Relaxed structures: P63/mmc Zr3Al3C5(0001) on Fm-3m Cu(111)

7 cells of Zr3Al3C5(0001) on 12 of Cu(111), with [5-4-10] along [1-21]; the film is strained by −1.2% and −1.2% in the plane and +0.8% along its normal. The learned potential PET-MAD placed the film on the substrate, for up to three pairs of terminations. DFT then relaxed up to 6 Å on each side of the interface, with the rest of the substrate held and the rest of the film rigid, and the same atoms of each slab alone.

The interface (21 Al, 35 C, 72 Cu and 21 Zr atoms), relaxed in r2SCAN+rVV10:
149
Lattice="0 8.7432 0 -7.5718 -4.3716 0 0 0 38.4" pbc="T T F"
Cu -5.047 -1.462 6.92
Cu -6.309 0.724 6.92
Cu -3.785 0.724 6.92
Cu -1.261 0.724 6.92
Cu -5.047 2.909 6.92
Cu -2.523 2.909 6.92
Cu 0.001 2.909 6.92
Cu -6.309 5.095 6.92
Cu -3.785 5.095 6.92
Cu -1.261 5.095 6.92
Cu -2.523 7.281 6.92
Cu 0.001 7.281 6.92
Cu -6.31 -0.734 8.948
Cu -3.786 -0.734 8.948
Cu -5.048 1.452 8.948
Cu -2.524 1.452 8.948
Cu 0 1.452 8.948
Cu -6.31 3.638 8.948
Cu -3.786 3.638 8.948
Cu -1.262 3.638 8.948
Cu -5.048 5.823 8.948
Cu -2.524 5.823 8.948
Cu 0 5.823 8.948
Cu -1.262 8.009 8.948
Cu -7.567 -4.369 10.98
Cu -6.305 -2.184 10.98
Cu -3.781 -2.184 10.98
Cu -7.567 0.002 10.98
Cu -5.043 0.002 10.98
Cu -2.519 0.002 10.98
Cu -6.305 2.188 10.98
Cu -3.781 2.188 10.98
Cu -1.257 2.188 10.98
Cu -5.043 4.374 10.98
Cu -2.519 4.374 10.98
Cu -1.257 6.559 10.98
Cu -5.048 -1.465 13.039
Cu -2.531 -1.454 13.045
Cu -7.571 -1.447 12.996
Cu -6.318 0.736 13.034
Cu -3.805 0.713 13.024
Cu -1.262 0.727 12.997
Cu -7.564 2.929 13.032
Cu -5.037 2.909 13.036
Cu -2.523 2.914 13.001
Cu -6.286 5.097 13.018
Cu -3.773 5.103 13.045
Cu -1.265 5.128 13.025
Cu -7.557 -2.912 14.983
Cu -6.327 -0.722 15.047
Cu -2.552 1.443 15.001
Cu -1.277 3.675 14.999
Cu -3.817 -0.74 15.118
Cu -1.274 -0.713 15.059
Cu -5.075 1.447 15.091
Cu -6.285 3.641 15.077
Cu -3.774 3.645 15.078
Cu -5.025 5.821 15.108
Cu -2.533 5.861 15.134
Cu -0.018 5.87 15.081
Cu -1.27 2.19 16.93
Cu 0 0.031 17.035
Cu -0.026 4.378 17.041
Cu -6.338 -2.189 17.059
Cu -2.534 0.032 17.109
Cu -3.785 2.178 17.082
Cu -2.505 4.362 17.133
Cu -5.09 -0.003 17.189
Cu -6.327 2.196 17.189
Cu -5.052 4.355 17.195
Cu -1.264 6.602 17.217
Cu -3.809 -2.189 17.376
Al -5.692 -1.588 19.331
Al -2.453 -1.008 19.341
Al -4.635 1.502 19.322
Al -1.391 2.131 19.312
Al -6.771 4.004 19.318
Al -3.567 4.641 19.34
Al -0.315 5.271 19.321
C -7.148 -2.854 20.164
C -3.907 -2.233 20.174
C -6.073 0.268 20.179
C -2.825 0.876 20.171
C -4.99 3.385 20.185
C -1.756 4.012 20.168
C -0.66 7.129 20.182
Zr -7.513 -0.989 21.627
Zr -4.263 -0.358 21.642
Zr -1.019 0.264 21.629
Zr -6.43 2.135 21.631
Zr -3.185 2.76 21.631
Zr -5.354 5.259 21.641
Zr -2.1 5.878 21.648
C -1.382 2.135 22.949
C -5.713 -1.611 22.954
C -2.464 -0.986 22.955
C -4.628 1.511 22.954
C -6.793 4.011 22.953
C -3.548 4.632 22.955
C -0.303 5.257 22.954
Zr -7.151 -2.862 24.325
Zr -3.907 -2.238 24.325
Zr -6.069 0.261 24.324
Zr -2.824 0.885 24.325
Zr -4.987 3.382 24.325
Zr -1.741 4.006 24.325
Zr -0.66 7.13 24.326
C -7.512 -0.989 25.729
C -4.267 -0.364 25.729
C -1.022 0.26 25.729
C -6.431 2.134 25.729
C -3.185 2.758 25.729
C -5.349 5.256 25.729
C -2.104 5.881 25.729
Zr -5.71 -1.613 26.994
Zr -2.465 -0.989 26.994
Zr -4.628 1.51 26.994
Zr -1.383 2.134 26.994
Zr -6.792 4.008 26.994
Zr -3.546 4.632 26.994
Zr -0.301 5.257 26.994
C -7.153 -2.863 28.424
C -3.908 -2.238 28.424
C -6.071 0.26 28.424
C -2.826 0.884 28.424
C -4.99 3.382 28.424
C -1.745 4.007 28.424
C -0.663 7.129 28.424
Al -7.514 -0.99 29.314
Al -4.269 -0.365 29.314
Al -1.024 0.259 29.314
Al -6.432 2.133 29.314
Al -3.187 2.757 29.314
Al -5.351 5.255 29.314
Al -2.106 5.88 29.314
C -7.508 -0.986 31.279
C -4.263 -0.361 31.279
C -1.018 0.263 31.279
C -6.426 2.136 31.279
C -3.181 2.761 31.279
C -5.345 5.259 31.279
C -2.1 5.884 31.279
Al -7.148 -2.86 31.499
Al -3.903 -2.235 31.499
Al -6.066 0.263 31.499
Al -2.821 0.888 31.499
Al -4.984 3.385 31.499
Al -1.739 4.01 31.499
Al -0.658 7.133 31.499

The strained slab of P63/mmc Zr3Al3C5(0001) alone (21 Al, 35 C and 21 Zr atoms), relaxed in r2SCAN+rVV10:
77
Lattice="0 8.7432 0 -7.5718 -4.3716 0 0 0 25.6" pbc="T T F"
Al -5.707 -1.605 6.762
Al -2.463 -0.982 6.762
Al -4.626 1.517 6.762
Al -1.381 2.141 6.762
Al -6.789 4.015 6.762
Al -3.543 4.639 6.762
Al -0.299 5.264 6.762
C -7.148 -2.855 7.324
C -3.904 -2.231 7.323
C -6.067 0.268 7.324
C -2.821 0.892 7.323
C -4.985 3.391 7.324
C -1.739 4.015 7.323
C -0.658 7.138 7.324
Zr -7.515 -0.981 9.022
Zr -4.27 -0.357 9.022
Zr -1.025 0.268 9.023
Zr -6.434 2.142 9.022
Zr -3.189 2.766 9.022
Zr -5.352 5.264 9.023
Zr -2.107 5.889 9.022
C -5.711 -1.605 10.255
C -2.466 -0.98 10.255
C -4.629 1.518 10.255
C -1.384 2.142 10.255
C -6.793 4.016 10.255
C -3.547 4.64 10.255
C -0.302 5.265 10.255
Zr -7.152 -2.852 11.659
Zr -3.907 -2.228 11.659
Zr -6.071 0.271 11.659
Zr -2.826 0.895 11.659
Zr -4.989 3.393 11.659
Zr -1.744 4.018 11.659
Zr -0.662 7.14 11.659
C -7.513 -0.989 13.053
C -4.268 -0.364 13.053
C -1.023 0.26 13.053
C -6.431 2.134 13.053
C -3.186 2.758 13.053
C -5.35 5.256 13.053
C -2.105 5.881 13.053
Zr -5.711 -1.613 14.318
Zr -2.465 -0.989 14.318
Zr -4.629 1.509 14.318
Zr -1.384 2.134 14.318
Zr -6.792 4.007 14.318
Zr -3.547 4.632 14.318
Zr -0.302 5.256 14.318
C -7.154 -2.863 15.748
C -3.909 -2.239 15.748
C -6.072 0.26 15.748
C -2.827 0.884 15.748
C -4.99 3.382 15.748
C -1.746 4.007 15.748
C -0.664 7.129 15.748
Al -7.515 -0.99 16.637
Al -4.27 -0.365 16.637
Al -1.025 0.259 16.637
Al -6.433 2.133 16.637
Al -3.188 2.757 16.637
Al -5.351 5.255 16.637
Al -2.106 5.88 16.637
C -7.509 -0.986 18.603
C -4.264 -0.362 18.603
C -1.019 0.263 18.603
C -6.427 2.136 18.603
C -3.182 2.761 18.603
C -5.345 5.259 18.603
C -2.1 5.883 18.603
Al -7.149 -2.86 18.823
Al -3.903 -2.235 18.823
Al -6.067 0.263 18.823
Al -2.822 0.887 18.823
Al -4.985 3.385 18.823
Al -1.74 4.01 18.823
Al -0.658 7.132 18.823

The interface (21 Al, 35 C, 72 Cu and 21 Zr atoms), relaxed in r2SCAN+rVV10:
149
Lattice="0 8.7432 0 -7.5718 -4.3716 0 0 0 38.4" pbc="T T F"
Cu -5.047 -1.462 7.065
Cu -6.309 0.724 7.065
Cu -3.785 0.724 7.065
Cu -1.261 0.724 7.065
Cu -5.047 2.909 7.065
Cu -2.523 2.909 7.065
Cu 0.001 2.909 7.065
Cu -6.309 5.095 7.065
Cu -3.785 5.095 7.065
Cu -1.261 5.095 7.065
Cu -2.523 7.281 7.065
Cu 0.001 7.281 7.065
Cu -6.31 -0.734 9.093
Cu -3.786 -0.734 9.093
Cu -5.048 1.452 9.093
Cu -2.524 1.452 9.093
Cu 0 1.452 9.093
Cu -6.31 3.638 9.093
Cu -3.786 3.638 9.093
Cu -1.262 3.638 9.093
Cu -5.048 5.823 9.093
Cu -2.524 5.823 9.093
Cu 0 5.823 9.093
Cu -1.262 8.009 9.093
Cu -7.567 -4.369 11.125
Cu -6.305 -2.184 11.125
Cu -3.781 -2.184 11.125
Cu -7.567 0.002 11.125
Cu -5.043 0.002 11.125
Cu -2.519 0.002 11.125
Cu -6.305 2.188 11.125
Cu -3.781 2.188 11.125
Cu -1.257 2.188 11.125
Cu -5.043 4.374 11.125
Cu -2.519 4.374 11.125
Cu -1.257 6.559 11.125
Cu -2.515 -1.44 13.145
Cu -3.771 5.087 13.145
Cu -7.557 -1.46 13.163
Cu -5.06 -1.45 13.152
Cu -1.269 0.727 13.162
Cu -6.301 0.751 13.236
Cu -3.8 0.771 13.165
Cu -7.567 2.906 13.236
Cu -5.061 2.916 13.236
Cu -2.515 2.928 13.164
Cu -6.329 5.067 13.158
Cu -1.214 5.101 13.158
Cu -3.814 -0.671 15.113
Cu -5.059 5.773 15.104
Cu -2.451 5.847 15.107
Cu -0.01 1.441 15.184
Cu -2.523 1.492 15.192
Cu -3.765 3.618 15.245
Cu -1.223 3.647 15.188
Cu -6.332 -0.71 15.251
Cu -1.236 -0.696 15.262
Cu -7.563 1.484 15.41
Cu -5.051 1.459 15.398
Cu -6.289 3.64 15.395
Cu -3.777 -2.177 16.926
Cu -6.264 -2.286 17.119
Cu -2.625 0.031 17.14
Cu -2.444 4.458 17.124
Cu -1.25 2.183 17.211
Cu -7.531 -4.291 17.417
Cu -5.116 -0.19 17.363
Cu -3.715 2.141 17.41
Cu -0.072 4.343 17.417
Cu -4.83 4.41 17.356
Cu -1.386 6.725 17.375
Cu -6.294 2.184 17.521
Al -6.991 -1.574 19.433
Al -1.605 0.302 19.439
Al -2.673 3.444 19.431
Al -3.757 6.553 19.369
C -7.374 -3.45 19.509
C -5.19 -0.923 19.508
Al -4.844 0.961 19.506
C -3.039 1.571 19.506
Al -5.941 4.037 19.507
C -0.857 4.05 19.511
C -4.138 4.679 19.508
Al -0.486 5.919 19.507
C -1.944 7.159 19.513
C -6.282 2.182 19.628
Al -7.369 -3.443 21.525
Al -5.187 -0.948 21.518
Al -3.028 1.567 21.524
Al -0.861 4.044 21.526
Al -4.113 4.688 21.518
Al -1.959 7.17 21.52
Al -6.277 2.18 21.569
C -6.995 -1.573 22.297
C -1.596 0.305 22.296
C -4.827 0.926 22.315
C -2.67 3.434 22.296
C -5.917 4.062 22.315
C -0.516 5.921 22.317
C -3.754 6.551 22.311
Zr -5.547 -2.819 23.823
Zr -3.386 -0.319 23.823
Zr -6.628 0.302 23.826
Zr -1.221 2.178 23.826
Zr -4.464 2.806 23.826
Zr -2.302 5.302 23.823
Zr -0.143 7.799 23.826
C -7.355 -3.44 25.1
C -5.192 -0.942 25.1
C -3.028 1.556 25.1
C -6.273 2.18 25.1
C -0.865 4.054 25.1
C -4.11 4.678 25.1
C -1.947 7.176 25.1
Zr -6.995 -1.567 26.495
Zr -1.586 0.307 26.495
Zr -4.831 0.931 26.495
Zr -2.668 3.429 26.495
Zr -5.913 4.054 26.495
Zr -0.504 5.928 26.495
Zr -3.75 6.552 26.495
C -5.554 -2.817 27.9
C -3.39 -0.319 27.9
C -6.635 0.306 27.9
C -1.227 2.179 27.9
C -4.472 2.804 27.9
C -2.309 5.302 27.9
C -0.145 7.8 27.9
Zr -7.357 -3.44 29.126
Zr -5.194 -0.942 29.126
Zr -3.031 1.556 29.126
Zr -6.276 2.181 29.126
Zr -0.867 4.054 29.126
Zr -4.112 4.679 29.126
Zr -1.949 7.177 29.126
C -6.994 -1.567 30.905
C -1.585 0.306 30.905
C -4.83 0.931 30.905
C -2.667 3.429 30.905
C -5.912 4.053 30.905
C -0.504 5.927 30.905
C -3.749 6.551 30.905
Al -5.552 -2.814 31.365
Al -3.389 -0.316 31.365
Al -6.634 0.308 31.365
Al -1.226 2.182 31.365
Al -4.471 2.806 31.365
Al -2.307 5.304 31.365
Al -0.144 7.803 31.365

The strained slab of P63/mmc Zr3Al3C5(0001) alone (21 Al, 35 C and 21 Zr atoms), relaxed in r2SCAN+rVV10:
77
Lattice="0 8.7432 0 -7.5718 -4.3716 0 0 0 25.6" pbc="T T F"
Al -6.993 -1.583 6.764
Al -1.585 0.291 6.764
Al -4.83 0.915 6.764
Al -2.667 3.413 6.764
Al -5.911 4.038 6.764
Al -0.503 5.911 6.764
Al -3.748 6.536 6.764
C -7.358 -3.448 6.978
C -5.195 -0.949 6.978
C -3.031 1.549 6.978
C -6.277 2.173 6.978
C -0.868 4.046 6.978
C -4.113 4.671 6.978
C -1.95 7.169 6.978
Al -7.358 -3.444 8.947
Al -5.195 -0.946 8.947
Al -3.032 1.552 8.947
Al -6.277 2.177 8.947
Al -0.868 4.05 8.947
Al -4.113 4.675 8.947
Al -1.95 7.173 8.947
C -7 -1.572 9.835
C -1.592 0.302 9.834
C -4.837 0.926 9.834
C -2.674 3.424 9.835
C -5.919 4.049 9.835
C -0.51 5.923 9.835
C -3.755 6.547 9.835
Zr -5.547 -2.811 11.263
Zr -3.383 -0.313 11.263
Zr -6.628 0.311 11.263
Zr -1.22 2.185 11.263
Zr -4.465 2.809 11.263
Zr -2.302 5.308 11.263
Zr -0.138 7.806 11.263
C -7.355 -3.439 12.582
C -5.191 -0.941 12.582
C -3.028 1.557 12.582
C -6.273 2.181 12.582
C -0.865 4.055 12.582
C -4.11 4.679 12.582
C -1.946 7.177 12.582
Zr -6.994 -1.566 13.977
Zr -1.586 0.308 13.977
Zr -4.831 0.932 13.977
Zr -2.668 3.43 13.977
Zr -5.913 4.055 13.977
Zr -0.504 5.929 13.977
Zr -3.749 6.553 13.977
C -5.553 -2.816 15.382
C -3.39 -0.318 15.382
C -6.635 0.307 15.382
C -1.227 2.18 15.382
C -4.472 2.805 15.382
C -2.308 5.303 15.382
C -0.145 7.801 15.382
Zr -7.357 -3.439 16.608
Zr -5.194 -0.941 16.608
Zr -3.03 1.557 16.608
Zr -6.275 2.182 16.608
Zr -0.867 4.055 16.608
Zr -4.112 4.68 16.608
Zr -1.949 7.178 16.608
C -6.993 -1.566 18.387
C -1.585 0.307 18.387
C -4.83 0.932 18.387
C -2.667 3.43 18.387
C -5.912 4.054 18.387
C -0.503 5.928 18.387
C -3.748 6.552 18.387
Al -5.552 -2.813 18.847
Al -3.388 -0.315 18.847
Al -6.634 0.309 18.847
Al -1.225 2.183 18.847
Al -4.47 2.807 18.847
Al -2.307 5.305 18.847
Al -0.143 7.803 18.847
